Relaxed structures: amorphous Sn47Zn39In8Ge6 oxide

A learned potential made each cell by melting and quenching, and DFT then relaxed it at 0 K.

A cell of the glass, with its volume free (Ge2In4O61Sn18Zn15), relaxed in r2SCAN+rVV10:
100
Lattice="10.9197 0 0 0 10.9197 0 0 0 10.9197" pbc="T T T"
Sn 10.79 4.347 0.031
In 8.56 7.391 0.216
O 3.984 5.463 0.28
O 0.612 10.603 0.37
Sn 7.506 0.323 0.531
O 1.883 8.076 0.733
O 1.181 2.386 0.77
O 6.82 2.215 0.886
Sn 2.262 6.177 0.87
Zn 3.074 9.493 0.935
O 9.545 3.03 0.959
Zn 0.13 8.795 0.989
O 6.534 6.882 1.099
O 7.874 9.306 1.06
O 5.585 10.807 1.103
Sn 10.465 1.192 1.267
Zn 6.007 8.803 1.394
O 0.833 5.012 1.672
O 7.161 4.304 2.218
O 9.096 6.697 2.181
O 8.639 0.786 2.282
Zn 2.142 2.069 2.447
Zn 5.68 3.17 2.427
Zn 8.392 2.806 2.596
O 4.443 8.936 2.59
O 2.653 10.845 2.565
Sn 4.644 0.122 2.849
O 4.188 2.109 2.787
Sn 7.236 6.147 2.872
O 2.826 6.263 2.865
O 10.828 8.945 2.888
O 0.402 0.968 3.128
Zn 1.458 4.985 3.52
Zn 8.01 10.43 3.699
O 5.677 6.601 3.926
Sn 9.774 7.508 3.904
Sn 1.237 10.135 3.857
O 9.622 3.173 3.979
O 2.105 3.279 4.001
Sn 3.885 7.542 3.983
O 7.986 8.493 4.02
O 6.128 0.049 4.127
O 5.484 3.716 4.617
O 0.103 5.872 4.589
O 8.376 5.985 4.645
O 2.251 8.627 4.633
Zn 10.401 1.625 4.837
Sn 3.768 2.896 4.995
O 9.265 0.06 5.051
O 3.608 0.877 5.267
Sn 9.637 4.525 5.407
Zn 7.037 7.627 5.443
O 4.987 8.579 5.493
O 10.572 8.255 5.579
O 0.876 0.099 5.711
O 3.248 6.483 5.75
Zn 1.302 7.083 5.87
In 5.244 10.572 6.049
Zn 6.486 4.494 6.186
O 10.839 3.151 6.433
O 8.269 3.873 6.647
Sn 9.896 9.872 6.556
O 6.351 6.367 6.719
O 2.617 2.848 6.764
Sn 2.269 0.821 6.97
O 6.616 0.811 6.975
Sn 4.618 7.225 7.018
O 8.137 8.886 7.102
O 5.347 3.411 7.425
O 0.745 5.915 7.411
O 3.715 10.59 7.662
O 9.605 0.412 7.901
Zn 9.297 2.464 7.855
Sn 1.148 3.99 7.87
O 5.451 8.918 7.998
O 0.321 9.117 8.016
Ge 6.253 2.031 8.138
Ge 7.148 8.953 8.526
O 1.23 0.931 8.668
O 4.11 6.325 8.694
Zn 0.343 7.261 8.915
O 7.702 2.494 9.007
O 10.611 3.435 9.141
In 4.342 4.118 9.172
O 5.014 1.595 9.336
O 2.447 3.483 9.365
Sn 10.7 10.514 9.417
O 7.195 7.495 9.493
O 6.827 10.405 9.55
Sn 4.705 10.455 9.504
O 6.126 4.851 9.895
O 1.034 5.857 10.138
Zn 2.239 1.655 10.212
O 10.136 8.431 10.218
Sn 5.378 6.689 10.313
O 3.187 0.029 10.619
O 9.302 0.642 10.559
O 9.057 5.374 10.623
O 4.7 8.604 10.633
In 7.69 3.776 10.703

A cell of the glass, with its volume free (Ge3In2O60Sn18Zn15), relaxed in r2SCAN+rVV10:
98
Lattice="10.6821 0 0 0 10.6821 0 0 0 10.6821" pbc="T T T"
Sn 6.184 7.069 0.319
Sn 1.07 0.688 0.58
O 1.907 4.361 0.619
O 9.757 5.355 0.619
O 7.81 0.01 0.824
Zn 4.373 1.669 0.79
O 5.152 3.41 0.75
O 4.339 6.037 1.032
O 0.18 2.481 1.108
O 4.987 8.629 1.079
Zn 9.311 9.089 1.141
O 1.914 7.097 1.259
O 8.139 2.624 1.359
O 2.598 1.552 1.581
Zn 8.325 4.491 1.574
O 6.681 5.527 1.617
Zn 0.322 6.185 1.935
O 10.559 10.526 1.944
Ge 5.072 4.614 2.049
Sn 3.561 7.688 2.193
Sn 1.758 3.29 2.304
O 5.18 0.875 2.389
O 7.754 8.684 2.402
Zn 9.504 1.578 2.487
Sn 6.794 10.407 2.545
O 2.672 9.426 2.709
O 10.181 7.714 2.768
O 3.566 4.014 2.896
O 1.021 4.983 3.41
Zn 0.847 9.024 3.354
Sn 3.87 0 3.698
O 7.995 0.902 3.736
O 5.925 3.99 3.67
O 0.324 2.445 3.794
O 8.782 4.502 3.804
O 3.995 6.616 3.754
Sn 8.58 7.736 3.941
O 5.466 9.448 3.87
O 6.97 6.626 4.139
O 3.067 1.676 4.349
Ge 7.165 4.938 4.504
Zn 4.254 3.191 4.612
O 0.074 9.994 4.814
Zn 1.085 0.951 4.88
Sn 10.474 4.103 4.896
Sn 2.595 5.956 5.029
O 1.667 7.756 5.018
O 8.095 9.224 5.324
O 3.036 10.021 5.453
O 9.506 7.071 5.617
Zn 5.954 8.789 5.633
Sn 7.831 0.595 5.718
O 3.768 4.541 5.849
O 1.183 4.873 6.087
O 7.277 4.889 6.241
O 6.021 10.621 6.332
Sn 9.957 8.977 6.398
O 9.731 3.143 6.524
Ge 2.508 8.642 6.453
O 1.448 1.582 6.646
O 7.161 2.265 6.561
O 3.371 7.099 6.711
O 6.15 7.344 6.793
O 9.465 0.3 6.904
Zn 3.156 0.667 6.953
Zn 7.979 6.71 6.983
O 4.087 2.245 7.409
In 2.546 3.697 7.419
O 1.009 8.874 7.415
Sn 8.089 3.683 7.679
O 3.47 9.634 7.857
In 5.774 1.253 7.995
Sn 10.629 1.699 7.952
Sn 4.79 6.838 8.131
O 8.996 8.193 8.061
O 8.673 5.465 8.396
O 3.609 5.009 8.811
O 7.513 0.373 8.859
O 1.221 2.981 8.858
O 9.235 2.683 9.147
O 6.668 2.985 9.113
Zn 7.643 9.179 9.126
O 0.76 5.888 9.231
O 5.771 8.474 9.267
Zn 0.945 9.2 9.305
O 6.029 5.856 9.386
O 0.101 0.381 9.504
O 3.399 7.554 9.507
Zn 5.178 4.117 9.651
Sn 9.635 6.714 9.658
Sn 4.103 9.498 9.821
O 4.863 0.657 9.915
Zn 0.202 3.912 10.241
Sn 7.854 1.676 10.333
Sn 2.452 5.972 10.299
O 10.504 8.288 10.514
O 8.008 7.703 10.556
O 2.302 9.932 10.552

A cell of the glass, with its volume free (Ge2In4O61Sn18Zn15), relaxed in r2SCAN+rVV10:
100
Lattice="10.8897 0 0 0 10.8897 0 0 0 10.8897" pbc="T T T"
O 0.181 5.178 0.136
O 2.707 2.986 0.215
Zn 7.507 4.823 0.228
O 6.954 9.341 0.248
O 8.669 3.343 0.318
Zn 8.933 9.964 0.276
O 10.88 9.91 0.369
O 5.467 1.581 0.698
Zn 0.945 3.469 0.828
O 5.051 7.421 0.998
Sn 3.457 1.451 1.288
In 1.152 6.579 1.254
O 2.425 8.13 1.339
O 8.145 0.545 1.434
Sn 7.089 7.7 1.432
O 10.828 1.915 1.576
Zn 1.45 9.756 1.604
O 8.976 8.307 1.674
O 4.356 10.399 1.747
Sn 6.306 10.73 1.696
O 7.171 5.794 1.914
Sn 8.891 2.348 1.999
O 1.822 4.845 2.317
O 2.124 0.532 2.465
In 4.027 8.477 2.706
O 4.03 2.791 2.783
O 7.201 3.102 2.762
O 9.539 4.25 2.901
O 6.241 8.728 2.952
O 0.13 6.81 3.11
Zn 3.608 4.737 3.287
O 0.273 9.767 3.309
Sn 0.43 0.946 3.412
Sn 9.775 8.356 3.493
O 6.35 0.494 3.701
Sn 0.387 4.766 3.721
Sn 7.714 4.92 3.659
O 9.394 1.412 3.817
Sn 5.649 2.437 3.907
O 3.804 6.638 3.857
O 1.022 2.841 4.068
O 5.734 4.551 4.21
O 8.422 6.881 4.342
O 8.514 9.574 4.49
O 3.491 9.25 4.639
Zn 7.048 8.313 4.795
Sn 8.117 0.586 5.118
O 3.154 4.14 5.206
O 1.253 0.626 5.271
O 4.33 1.543 5.253
Sn 2.48 2.241 5.395
O 6.935 2.263 5.489
O 8.481 4.458 5.483
O 0.395 5.413 5.558
Sn 3.83 7.458 5.69
In 5.043 10.441 5.712
Zn 4.954 4.583 5.942
Zn 9.491 6.046 5.886
O 5.626 8.246 6.031
In 1.58 9.733 6.241
O 10.512 8.968 6.387
O 6.981 10.608 6.523
O 9.151 1.564 6.736
Zn 1.908 4.904 6.664
O 2.181 7.776 6.744
Sn 7.828 3.283 6.993
O 3.443 10.452 6.993
O 1.671 2.833 7.107
O 3.913 5.857 7.068
O 6.307 4.58 7.337
Zn 10.756 2.387 7.435
O 9.213 6.719 7.622
Ge 10.025 8.335 7.918
Zn 7.988 0.109 8.165
O 9.407 3.902 8.227
O 1.258 10.467 8.374
O 1.21 5.15 8.483
O 7.247 2.087 8.616
O 4.075 3.267 8.584
Zn 2.065 7.043 8.586
O 8.581 9.074 8.627
Sn 4.926 5.129 8.753
Zn 7.566 7.461 8.942
Sn 3.28 10.534 8.942
O 5.071 0.419 9.106
O 0.206 7.593 9.149
Zn 2.156 3.365 9.167
Sn 10.203 5.59 9.23
O 5.741 7.005 9.201
O 3.377 8.614 9.444
O 0.401 2.361 9.482
O 9.302 0.498 9.616
Zn 9.07 2.426 9.65
Sn 5.53 2.261 9.669
O 3.41 6.055 9.902
Sn 0.433 0.436 9.992
O 8.47 6.227 10.149
O 5.917 4.188 10.241
Ge 4.387 7.489 10.296
O 2.453 0.341 10.643

A cell of the glass, with its volume free (Ge2In2O60Sn19Zn15), relaxed in r2SCAN+rVV10:
98
Lattice="10.6906 0 0 0 10.6906 0 0 0 10.6906" pbc="T T T"
O 7.39 4.04 0.086
O 9.521 1.949 0.258
O 4.13 10.091 0.391
O 2.081 6.504 0.519
O 6.85 0.832 0.641
In 3.759 7.982 0.639
Zn 9.009 7.864 0.738
Ge 3.846 4.441 0.878
O 4.988 3.135 0.996
O 4.784 5.947 0.972
O 7.748 6.531 1.319
O 8.867 9.629 1.446
Zn 2.35 0.7 1.491
O 1.035 9.94 1.465
Sn 5.642 10.467 1.76
Zn 6.573 3.491 1.969
O 5.497 8.524 1.998
O 1.142 2.108 2.259
In 9.732 2.106 2.283
O 10.338 7.423 2.309
O 4.084 0.897 2.424
O 2.956 4.563 2.422
Zn 9.084 5.421 2.384
Sn 1.396 6.427 2.406
O 2.741 7.911 2.548
Zn 6.213 7.02 2.742
O 0.306 4.768 2.802
O 8.294 3.524 2.876
Sn 10.361 9.503 2.864
O 6.159 5.203 3.125
O 6.476 0.308 3.559
O 9.658 0.573 3.624
Sn 1.632 3.365 3.686
Zn 4.354 4.818 3.901
O 5.519 3.081 4.134
Sn 4.733 1.197 4.299
O 8.559 5.86 4.27
O 4.353 6.861 4.43
O 1.288 9.789 4.393
O 1.206 7.033 4.549
Sn 2.834 8.38 4.486
O 9.242 8.774 4.464
Zn 8.072 10.518 4.52
O 2.83 1.85 4.633
Sn 7.216 4.285 4.597
O 4.092 9.883 4.726
O 2.619 4.605 4.918
Sn 9.931 6.999 5.137
O 0.446 2.581 5.189
Sn 1.402 0.752 5.515
O 8.015 2.884 5.808
O 6.44 5.569 5.973
O 10.533 5.206 6.053
O 5.288 0.884 6.189
Sn 4.823 6.669 6.336
Zn 9.776 3.369 6.44
O 7.853 0.004 6.476
O 3.246 8.072 6.55
Zn 4.887 9.693 6.471
Sn 1.714 4.876 6.668
O 10.565 0.38 6.765
Sn 6.824 1.735 7.033
O 6.116 8.059 6.979
O 5.601 3.338 7.103
O 9.664 7.818 7.065
O 2.369 0.403 7.421
O 3.56 5.503 7.385
O 2.215 3.188 7.622
Sn 9.236 9.775 7.609
Zn 6.816 4.809 7.71
O 8.69 4.682 8.007
Zn 2.248 7.645 8.134
O 1.056 6.118 8.234
O 10.366 2.797 8.271
Sn 4.055 3.608 8.38
O 5.189 9.888 8.395
Sn 0.849 1.263 8.527
Sn 9.623 6.404 8.666
Ge 6.388 8.507 8.717
O 7.619 2.013 8.831
O 7.603 6.859 9.016
O 7.806 9.524 9.038
O 4.582 1.806 9.114
O 5.462 4.919 9.119
Sn 3.592 0.022 9.241
O 10.242 10.507 9.244
O 2.494 8.88 9.506
Sn 8.983 3.382 9.661
O 5.442 7.677 9.946
O 10.169 7.848 9.899
O 2.029 1.007 10.107
O 2.915 4.105 10.113
Zn 1.302 5.187 10.053
Zn 6.121 2.223 10.233
O 10.087 5.023 10.24
Zn 0.734 9.247 10.398
Sn 6.503 5.926 10.502
Zn 8.579 0.156 10.625

A cell of the glass, with its volume free (Ge2In4O61Sn18Zn15), relaxed in r2SCAN+rVV10:
100
Lattice="10.7163 0 0 0 10.7163 0 0 0 10.7163" pbc="T T T"
O 8.242 6.763 0.054
O 7.313 9.496 0.251
O 2.828 5.236 0.452
Zn 5.517 8.927 0.46
O 9.33 0.707 0.668
O 3.872 9.828 0.682
O 7.195 4.288 0.769
Zn 0.89 4.876 0.847
O 9.754 3.876 0.999
O 1.508 0.185 1.14
In 0.237 1.921 1.203
Sn 6.508 2.529 1.27
O 5.323 7.077 1.292
O 4.624 3.091 1.518
O 10.061 8.574 1.451
O 2.47 7.608 1.584
O 2.008 2.97 1.826
Zn 7.164 6.832 1.767
Sn 8.531 9.947 1.808
O 7.117 0.873 2.317
Sn 3.021 10.364 2.399
O 0.269 5.652 2.612
Zn 0.822 7.902 2.665
Sn 3.991 6.917 2.804
Sn 9.339 4.407 2.943
O 7.488 8.581 2.889
Sn 3.445 3.088 3.248
O 8.003 5.861 3.247
O 10.089 2.472 3.329
O 7.504 3.318 3.26
O 3.338 5.082 3.264
O 4.274 8.996 3.351
O 3.712 1.091 3.542
O 9.361 10.582 3.644
O 1.694 9.736 3.765
Sn 8.182 1.516 3.935
O 5.494 6.759 4.143
Zn 8.734 7.429 4.111
O 2.5 7.246 4.224
In 6.21 4.83 4.347
O 10.498 7.97 4.34
In 1.411 5.475 4.375
O 5 3.133 4.549
In 6.158 8.886 4.541
O 1.964 3.379 4.732
O 9.997 4.597 4.99
Sn 10.714 9.826 5.054
O 6.853 0.528 5.156
Sn 3.045 8.855 5.236
Zn 4.882 1.202 5.268
Sn 0.112 2.735 5.386
O 7.682 7.959 5.609
O 0.677 0.882 5.72
O 8.855 2.16 5.762
O 4.705 9.883 5.781
O 6.99 4.845 6.231
O 1.475 5.893 6.406
O 1.509 9.311 6.435
Zn 2.807 3.315 6.632
O 9.197 9.839 6.591
O 4.082 4.862 6.727
Zn 8.82 5.048 6.662
O 3.897 7.677 6.719
O 3.707 1.634 6.887
Sn 7.716 0.977 6.993
Zn 2.206 0.383 7.097
Ge 3.028 6.249 7.126
O 0.905 3.297 7.183
Ge 8.436 8.159 7.249
O 9.49 6.734 7.342
O 6.28 2.393 7.425
Sn 5.782 4.291 7.731
Zn 5.118 8.998 7.809
O 6.865 8.066 8.039
Zn 0.393 5.446 8.099
Zn 10.279 10.35 8.22
O 6.398 10.675 8.153
O 9.022 1.2 8.514
O 9.458 4.148 8.471
O 3.706 10.246 8.498
Sn 4.898 1.349 8.696
Zn 10.702 2.475 8.712
O 2.389 6.067 8.734
O 1.082 0.568 8.758
O 9.305 8.872 8.916
O 6.91 5.243 9.003
O 4.433 3.466 9.053
Zn 6.525 7.031 9.604
O 4.667 7.773 9.579
Zn 7.827 0.344 9.894
O 1.45 8.501 9.943
O 10.671 5.948 10.085
Sn 2.379 10.396 10.053
O 3.453 1.428 10.167
O 6.34 1.595 10.25
O 1.098 3.109 10.207
Sn 8.611 4.81 10.167
Sn 10.113 7.822 10.344
Sn 2.956 7.095 10.375
Sn 3.131 3.308 10.702

A cell of the glass, with its volume free (Ge3In2O60Sn18Zn15), relaxed in r2SCAN+rVV10:
98
Lattice="10.5419 0 0 0 10.5419 0 0 0 10.5419" pbc="T T T"
Sn 7.299 4.074 0.109
O 8.271 10.327 0.226
O 2.777 3.499 0.309
O 2.161 5.987 0.53
O 2.936 0.622 0.563
O 5.348 3.948 0.649
Zn 9.26 1.502 0.718
O 4.602 6.656 0.721
Sn 6.492 7.058 0.76
Sn 9.723 8.899 0.789
Sn 4.145 2.429 1.325
O 0.082 0.137 1.539
O 2.343 8.563 1.517
O 7.566 5.488 1.574
Sn 6.749 10.145 1.56
O 8.078 2.873 1.69
O 10.532 4.332 1.766
O 10.519 7.166 1.824
O 5.777 1.371 1.921
Sn 2.061 10.427 2.264
Sn 2.062 6.814 2.406
O 6.171 8.395 2.391
O 2.458 1.922 2.674
O 8.851 8.828 2.653
O 7.93 0.58 2.907
Sn 8.887 4.364 2.879
Zn 1.266 3.433 2.961
Ge 6.912 2 3.226
O 2.334 5.03 3.248
O 3.927 10.294 3.239
O 4.551 3.342 3.303
Ge 9.689 7.498 3.488
Zn 9.723 10.511 3.571
O 3.919 6.95 3.749
O 8.84 6.032 4.018
Sn 4.833 8.71 4.04
O 1.096 10.135 3.972
O 7.519 3.408 4.104
O 0.899 7.387 4.106
Zn 3.882 1.635 4.241
O 10.286 3.639 4.221
Sn 3.969 4.956 4.409
O 5.903 1.372 4.606
O 6.444 9.061 5.137
O 9.433 8.365 5.192
O 9.45 0.909 5.251
Zn 0.254 2.304 5.546
O 5.548 4.704 5.585
Zn 2.122 10.4 5.574
O 2.269 1.816 5.675
Zn 6.385 2.902 5.755
Zn 9.298 4.97 5.778
Ge 0.602 7.86 5.833
O 3.795 9.387 5.774
O 2.817 4.485 6.069
Zn 7.336 7.727 6.165
Zn 5.741 0.059 6.281
O 2.281 7.321 6.433
O 0.023 6.31 6.525
O 0.664 9.443 6.716
Sn 9.118 10.243 6.755
O 4.878 1.856 6.883
O 10.104 3.575 6.888
O 7.932 6.007 6.91
O 5.483 7.056 6.964
Sn 3.173 2.773 7.32
O 7.239 3.44 7.444
Sn 3.895 8.12 7.433
O 7.358 0.512 7.451
Sn 6.102 5.209 7.502
Sn 1.723 5.594 7.451
O 8.381 8.608 7.76
O 5.197 9.626 8.034
O 10.034 0.891 8.097
Sn 9.205 2.771 8.426
O 1.814 3.85 8.447
O 4.582 4.098 8.407
O 2.583 1.088 8.46
Zn 6.168 2.024 8.456
O 3.263 6.414 8.63
In 9.029 6.694 8.645
Zn 1.056 10.231 8.568
O 2.803 9.02 8.936
O 0.524 6.27 9.031
Zn 7.135 9.661 8.975
O 9.004 4.65 9.536
O 6.517 5.696 9.503
Sn 4.113 10.442 9.565
O 7.737 2.294 9.739
O 0.274 8.866 9.724
O 4.988 1.615 9.938
Zn 1.781 1.977 10.006
Zn 1.849 7.656 10.023
O 10.512 2.538 10.112
Sn 3.945 5.124 10.136
In 0.553 4.646 10.397
O 8.217 7.693 10.441
O 5.748 9.388 10.511
